Relaxed point defects in Ca3S4Li2 (R-3m)

Each is one defect in a periodic cell, named by the atoms that it adds and removes. Nearby atoms may have rearranged, and its site needn't be the most stable one. Unless it was free, the lattice is the bulk crystal's, which may come from another functional.

Na in place of one Ca atom (Ca20Li14NaS28, charge +1), relaxed in r2SCAN:
63
Lattice="-10.0578 3.4841 0 -2.0116 10.4523 0 0 -4.6455 -13.1847" pbc="T T T"
Ca -1.987 -1.179 -13.178
Ca -8.048 2.338 -13.173
Ca -3.918 2.321 -13.134
Ca -10.161 5.781 -13.135
Ca -5.976 -1.043 -13.045
Ca -6.11 5.911 -13.049
Na -10.048 -0.87 -12.761
S -5.993 3.529 -11.603
S -8.121 7.023 -11.581
S -3.99 0.027 -11.521
S -7.948 0.084 -11.462
S -10.054 3.49 -11.538
S -2.009 3.451 -11.454
S -4.117 7.033 -11.464
Ca -10.058 1.184 -9.881
Ca -5.997 1.208 -9.861
Ca -1.997 1.171 -9.858
Ca -8.052 4.656 -9.901
Ca -4.014 4.658 -9.901
Ca -10.077 8.158 -9.894
Ca -6.054 8.158 -9.85
S -2.009 -1.16 -8.227
S -8.035 2.344 -8.245
S -4.021 2.331 -8.199
S -10.043 5.815 -8.245
S -6.056 5.791 -8.246
S -2.014 5.82 -8.247
S -8.034 9.304 -8.231
Li -4.048 6.954 -7.453
Li -10.042 10.462 -7.457
Li -4.003 0.005 -7.411
Li -10.046 3.492 -7.43
Li -6.032 3.473 -7.408
Li -2.004 3.473 -7.442
Li -8.054 6.962 -7.443
Li -2.009 5.713 -5.863
Li -1.998 -1.18 -5.822
Li -8.031 2.325 -5.816
Li -3.999 2.317 -5.78
Li -6.089 5.729 -5.818
Li -10.074 5.783 -5.828
Li -8.016 9.24 -5.837
S -10.054 3.455 -4.999
S -2.01 3.464 -4.952
S -8.07 6.93 -4.977
S -4.1 6.894 -5.002
S -9.981 10.403 -5.008
S -3.943 -0.06 -4.902
S -6.075 3.43 -4.876
Ca -2.013 7.902 -3.627
Ca -5.921 1.057 -3.403
Ca -6.133 8.013 -3.401
Ca -1.899 1.203 -3.293
Ca -4.033 4.597 -3.289
Ca -8.146 4.665 -3.291
Ca -10.054 8.116 -3.288
S -2.028 5.771 -1.689
S -10.037 5.895 -1.655
S -7.984 9.347 -1.652
S -4.077 2.277 -1.64
S -6.023 5.806 -1.646
S -3.085 9.34 -1.588
S -10.992 12.81 -1.584
